Relaxed point defects in SrAl2Te4 (P4/nbm)

Each is one defect in a periodic cell, named by the atoms that it adds and removes. Nearby atoms may have rearranged, and its site needn't be the most stable one. Unless it was free, the lattice is the bulk crystal's, which may come from another functional.

Al in place of one Te atom (Al17Sr8Te31, charge +2, atomic moments summing to 0.4 μB), loosely relaxed in r2SCAN+rVV10:
56
Lattice="0 0 -13.4191 8.2912 8.2912 -6.7096 8.2912 -8.2912 -6.7096" pbc="T T T"
Te 11.696 -0.565 -21.795
Sr 10.34 -6.227 -20.251
Sr 10.406 2.264 -20.288
Sr 14.475 -2.011 -20.215
Al 10.076 -1.891 -20.208
Al 14.453 2.108 -20.142
Te 11.677 -3.485 -18.632
Te 7.652 -4.663 -18.462
Te 12.96 0.669 -18.5
Te 7.708 3.488 -18.432
Al 9.037 -2.054 -17.748
Al 6.218 -6.124 -16.752
Al 6.253 2.052 -16.765
Al 14.425 2.083 -16.818
Al 11.325 -2.98 -16.132
Te 12.961 3.508 -15.151
Te 7.621 -7.599 -15.103
Te 4.816 -4.649 -15.116
Te 11.88 -0.692 -15.086
Te 3.494 -0.601 -15.121
Te 7.704 0.591 -15.138
Te 4.794 3.507 -15.14
Te 8.882 4.827 -15.121
Te 9.028 -3.64 -15.034
Al 6.228 2.059 -13.475
Al 2.037 -2.001 -13.439
Sr 6.164 -2.016 -13.354
Al 10.375 -2.021 -13.364
Sr 10.314 2.154 -13.394
Al 10.308 6.26 -13.435
Sr 14.551 -1.999 -13.315
Te 3.463 -3.441 -11.755
Te 8.912 -0.589 -11.762
Te 0.618 -0.549 -11.757
Te 4.755 0.666 -11.782
Te 7.614 3.55 -11.785
Te 7.593 -4.762 -11.741
Te 11.81 -3.485 -11.719
Te 13.088 0.758 -11.746
Te 8.854 7.662 -11.742
Al 6.243 2.054 -10.152
Al 2.017 -2.016 -10.082
Al 10.332 -2.043 -10.082
Te 8.857 -3.506 -8.472
Te 7.6 -7.589 -8.405
Te 3.431 -0.561 -8.402
Te 7.643 0.685 -8.362
Te 4.807 3.477 -8.425
Te 8.87 4.866 -8.412
Sr 6.08 -2.083 -6.944
Al 6.17 -6.131 -6.772
Al 6.263 2.053 -6.616
Sr 2.043 2 -6.54
Te 3.477 -3.456 -5.062
Te 4.852 0.57 -5.025
Al 2.049 -2.027 -3.376

Al in place of one Te atom (Al17Sr8Te31, charge +4, atomic moments summing to 0.5 μB), loosely relaxed in r2SCAN+rVV10:
56
Lattice="0 0 -13.4191 8.2912 8.2912 -6.7096 8.2912 -8.2912 -6.7096" pbc="T T T"
Te 11.773 -0.565 -21.933
Al 10.855 -2.59 -20.685
Sr 10.411 2.248 -20.367
Sr 10.223 -6.335 -20.205
Sr 14.612 -1.947 -20.207
Al 14.444 2.098 -20.217
Al 10.293 6.266 -20.174
Te 7.629 -4.672 -18.568
Te 11.919 -3.645 -18.622
Te 12.952 0.644 -18.576
Te 7.658 3.551 -18.525
Te 11.677 4.778 -18.484
Al 5.903 2.366 -17.03
Al 6.222 -6.144 -16.885
Al 14.422 2.051 -16.886
Al 10.289 6.246 -16.803
Al 11.332 -3.046 -16.24
Te 7.345 0.92 -15.338
Te 7.646 -7.561 -15.186
Te 4.799 -4.696 -15.207
Te 9.004 -3.585 -15.187
Te 11.882 -0.731 -15.164
Te 15.842 0.631 -15.184
Te 12.972 3.473 -15.208
Te 3.471 -0.595 -15.124
Te 8.872 4.805 -15.131
Te 4.676 3.605 -15.047
Al 9.141 -0.851 -14.909
Al 10.301 6.275 -13.464
Al 10.622 -2.344 -13.29
Sr 5.963 -2.113 -13.327
Al 6.111 2.171 -13.336
Sr 10.388 2.317 -13.326
Te 8.953 -0.671 -12.045
Te 7.58 -4.763 -11.809
Te 0.589 -0.588 -11.758
Te 4.75 0.623 -11.755
Te 13.041 0.697 -11.81
Te 8.865 7.691 -11.761
Te 7.655 3.528 -11.743
Te 11.917 -3.648 -11.582
Al 10.322 -2.043 -10.168
Al 6.249 2.023 -10.137
Te 8.84 -3.508 -8.535
Te 3.431 -0.585 -8.453
Te 4.782 3.489 -8.454
Te 8.863 4.846 -8.463
Te 7.651 0.629 -8.389
Sr 6.034 -2.139 -6.951
Al 6.179 -6.17 -6.797
Al 6.253 2.028 -6.686
Sr 1.99 1.955 -6.639
Sr 6.33 6.282 -6.633
Te 3.5 -3.399 -5.066
Te 4.724 0.618 -5.119
Al 2.034 -2.007 -3.386

Al in place of one Te atom (Al17Sr8Te31, charge -2, atomic moments summing to 0.2 μB), relaxed in r2SCAN+rVV10:
56
Lattice="0 0 -13.4191 8.2912 8.2912 -6.7096 8.2912 -8.2912 -6.7096" pbc="T T T"
Al 14.512 2.064 -23.456
Te 11.828 -0.66 -21.802
Te 15.933 0.613 -21.774
Te 13.064 3.488 -21.776
Sr 10.421 -6.101 -20.109
Sr 14.397 -2.147 -20.115
Sr 10.31 1.944 -20.106
Al 14.508 2.06 -20.098
Al 10.368 6.199 -20.133
Al 10.146 -1.824 -19.918
Te 7.631 3.541 -18.477
Te 11.798 4.76 -18.457
Te 7.653 -4.78 -18.419
Te 11.772 -3.475 -18.444
Te 13.077 0.62 -18.428
Al 8.633 -0.41 -18.349
Al 10.179 -1.87 -16.937
Al 6.283 1.969 -16.849
Al 10.361 6.2 -16.781
Al 14.51 2.057 -16.745
Te 8.952 -3.535 -15.078
Te 3.503 -0.654 -15.094
Te 11.827 -0.664 -15.064
Te 7.698 0.57 -15.141
Te 4.841 3.432 -15.145
Te 8.925 4.762 -15.104
Sr 10.344 -6.176 -13.437
Sr 6.275 -2.107 -13.446
Al 10.379 -2.096 -13.438
Sr 14.47 -2.08 -13.435
Al 6.259 2.017 -13.444
Sr 10.379 2.004 -13.442
Al 10.356 6.194 -13.424
Te 0.65 -0.643 -11.756
Te 4.784 0.606 -11.771
Te 7.669 3.492 -11.764
Te 8.912 7.621 -11.754
Te 7.652 -4.797 -11.706
Te 11.801 -3.514 -11.725
Te 8.946 -0.661 -11.739
Te 13.088 0.632 -11.726
Te 11.794 4.762 -11.747
Al 6.228 2.045 -10.09
Al 10.359 6.2 -10.068
Al 10.376 -2.088 -10.01
Te 7.678 -7.646 -8.355
Te 4.789 -4.786 -8.363
Te 8.942 -3.515 -8.373
Te 3.496 -0.657 -8.384
Te 7.659 0.602 -8.409
Te 4.81 3.464 -8.386
Te 8.929 4.762 -8.388
Al 6.229 -6.217 -6.683
Sr 6.297 -2.031 -6.689
Al 6.257 2.004 -6.702
Te 4.695 0.653 -5.069

Al in place of one Sr atom (Al17Sr7Te32, charge +1), relaxed in r2SCAN+rVV10:
56
Lattice="0 0 -13.4191 8.2912 8.2912 -6.7096 8.2912 -8.2912 -6.7096" pbc="T T T"
Al 14.514 2.016 -23.479
Te 11.771 -0.783 -21.756
Te 15.909 0.62 -21.776
Al 9.291 -6.694 -20.462
Sr 10.367 2.054 -20.199
Al 10.45 -2.273 -20.027
Te 7.753 -4.995 -18.588
Te 8.975 -0.75 -18.465
Te 13.001 0.712 -18.477
Te 7.768 3.489 -18.46
Te 11.879 -3.614 -18.342
Al 10.447 -2.122 -16.756
Al 6.309 2.107 -16.745
Te 15.595 0.547 -15.161
Te 4.841 -4.712 -15.147
Te 8.952 -3.538 -15.096
Te 7.689 0.613 -15.063
Te 4.883 3.535 -15.108
Te 8.975 4.89 -15.139
Te 11.785 -0.64 -15.023
Te 3.081 -0.074 -14.962
Al 6.213 -6.175 -13.426
Al 10.379 -2.139 -13.383
Al 2.006 -1.978 -13.446
Al 6.215 2.071 -13.408
Sr 10.283 2.076 -13.38
Al 14.253 2.061 -13.412
Sr 6.198 6.159 -13.388
Sr 6.306 -2.009 -13.329
Te 11.857 -3.624 -11.765
Te 3.504 -3.38 -11.827
Te 0.584 -0.509 -11.787
Te 7.64 -4.751 -11.72
Te 4.821 0.631 -11.73
Te 12.951 0.639 -11.674
Te 7.709 3.49 -11.731
Te 8.983 -0.789 -11.614
Al 6.044 -6.044 -10.131
Al 2.154 -1.948 -10.07
Al 6.294 1.996 -10.075
Al 10.451 -2.311 -10.014
Te 4.678 -4.672 -8.356
Te 3.572 -0.567 -8.369
Te 7.72 0.572 -8.364
Te 4.89 3.466 -8.382
Te 8.943 4.867 -8.425
Te 9.147 -3.932 -8.264
Sr 2.123 2.084 -6.766
Sr 6.266 -2.069 -6.652
Al 2.084 -1.981 -6.709
Al 6.298 2.037 -6.688
Sr 6.174 6.119 -6.641
Te 0.563 -0.533 -5.106
Te 4.863 0.642 -4.995
Te 3.495 -3.316 -4.922
Al 1.97 -1.815 -3.333

One Sr vacancy (Al44Sr21Te88, charge -2), relaxed in r2SCAN+rVV10:
153
Lattice="-8.2912 8.2912 13.4191 0 -16.5825 6.7096 16.5825 8.2912 0" pbc="T T T"
Te 0.622 -0.616 1.683
Te 4.759 0.629 1.681
Te 7.651 3.489 1.668
Te 11.804 4.794 1.67
Al 2.008 -2.078 3.315
Al 6.222 2.01 3.315
Al 10.361 6.222 3.345
Al 10.368 -2.078 3.355
Al 14.499 2.072 3.354
Te 0.623 -11.82 5.026
Te 3.484 -8.93 5.043
Te -0.651 -7.65 5.032
Te 7.651 -7.652 5.037
Te 4.779 -4.782 5.029
Te 13.069 -4.803 5.044
Te 0.628 -3.535 5.046
Te 8.928 -3.512 5.034
Te 3.484 -0.658 5.014
Te 11.804 -0.649 5.041
Te -0.659 0.656 5.012
Te 4.801 3.486 5.012
Te 13.06 3.514 5.034
Te 0.653 4.81 5.016
Te 8.932 4.781 5.03
Te 11.791 7.659 5.034
Te 7.673 0.628 5.052
Sr 2.07 2.078 6.641
Al 2.071 -10.448 6.71
Sr 6.167 -10.414 6.707
Al 10.361 -10.363 6.703
Sr 2.067 -6.25 6.705
Al 6.215 -6.213 6.708
Sr 10.394 -6.221 6.712
Al 14.59 -6.216 6.71
Sr -2.066 -2.061 6.686
Al 2.069 -2.086 6.695
Sr 6.205 -2.068 6.687
Al 10.361 -2.079 6.714
Sr 14.557 -2.125 6.713
Al -2.078 2.077 6.699
Al 6.223 2.07 6.7
Sr 10.365 2.065 6.711
Al 14.506 2.077 6.706
Al 2.071 6.229 6.703
Sr 6.208 6.203 6.686
Al 10.36 6.218 6.706
Sr 10.372 10.374 6.712
Te -0.618 -13.062 8.394
Te 3.518 -11.82 8.395
Te 0.655 -8.929 8.374
Te 8.919 -8.932 8.378
Te 4.789 -7.646 8.385
Te 13.076 -7.636 8.375
Te -0.647 -4.775 8.383
Te 7.655 -4.77 8.379
Te 3.504 -3.515 8.383
Te 11.794 -3.502 8.394
Te 0.644 -0.63 8.369
Te 8.925 -0.637 8.387
Te -3.505 0.634 8.383
Te 4.78 0.638 8.376
Te 13.082 0.637 8.385
Te -0.634 3.502 8.38
Te 7.654 3.502 8.39
Te -4.771 4.774 8.371
Te 3.506 4.783 8.376
Te 11.796 4.789 8.387
Te 8.918 7.649 8.382
Te 0.642 7.66 8.395
Te 4.788 8.928 8.383
Al 2.132 -10.358 10.027
Al 14.504 -6.156 10.026
Al -2.075 -6.212 10.067
Al 6.222 -6.211 10.056
Al 2.068 -2.072 10.052
Al 10.366 -2.067 10.068
Al -2.071 2.072 10.063
Al 6.218 2.06 10.065
Al -6.156 6.218 10.104
Al 2.076 6.215 10.065
Al 10.355 6.218 10.07
Al 6.215 10.364 10.071
Te 7.657 -7.65 11.742
Te -0.633 -7.648 11.738
Te 4.791 -4.778 11.746
Te 0.633 -3.501 11.737
Te 8.928 -3.505 11.743
Te -4.794 -0.632 11.744
Te 3.505 -0.644 11.737
Te -0.643 0.628 11.746
Te -3.505 3.504 11.737
Te 4.782 3.503 11.739
Te 0.633 4.784 11.742
Te 3.512 7.646 11.75
Te -4.777 7.681 11.741
Te 7.647 8.927 11.748
Te 4.783 11.802 11.746
Te 3.516 -8.908 11.761
Te -3.512 -4.784 11.754
Te 13.058 -4.771 11.758
Te 11.793 -0.629 11.754
Te 7.654 0.636 11.755
Te 8.93 4.779 11.753
Te -0.638 8.948 11.753
Te 8.946 13.077 11.75
Sr -2.067 -10.358 13.419
Al -2.061 -6.215 13.428
Sr 2.072 -6.217 13.419
Al 6.223 -6.218 13.421
Al -6.226 -2.064 13.431
Sr -2.09 -2.08 13.44
Al 2.07 -2.074 13.417
Sr 6.232 -2.066 13.44
Al 10.366 -2.076 13.43
Sr -6.226 2.108 13.424
Al -2.079 2.075 13.417
Sr 2.069 2.072 13.417
Al 6.211 2.072 13.429
Al 2.072 6.211 13.423
Sr 6.223 6.206 13.442
Al -6.222 6.301 13.42
Sr -2.126 6.269 13.415
Al -2.157 10.366 13.418
Sr 2.039 10.367 13.42
Al 6.213 10.365 13.424
Sr 6.266 14.56 13.417
Sr 10.367 2.072 13.489
Te -3.479 -7.637 15.111
Te -0.616 -4.77 15.081
Te 7.656 -4.787 15.101
Te -4.806 -3.485 15.116
Te 3.51 -3.505 15.094
Te 8.945 -0.657 15.117
Te 0.636 -0.64 15.093
Te -3.51 0.641 15.095
Te 4.761 0.626 15.074
Te -0.642 3.512 15.088
Te 7.631 3.489 15.118
Te -4.802 4.784 15.084
Te 3.511 4.772 15.096
Te 0.641 7.642 15.097
Te 8.914 7.678 15.078
Te 4.769 8.927 15.093
Te 7.636 11.801 15.1
Al -2.068 -6.156 16.811
Al -6.287 -2.067 16.811
Al 2.072 -2.073 16.783
Al 6.21 2.01 16.813
Al -2.071 2.075 16.773
Te -3.529 -4.769 18.442
Te 7.674 0.629 18.446
Te 0.636 -3.507 18.45
Te 3.509 -0.64 18.452
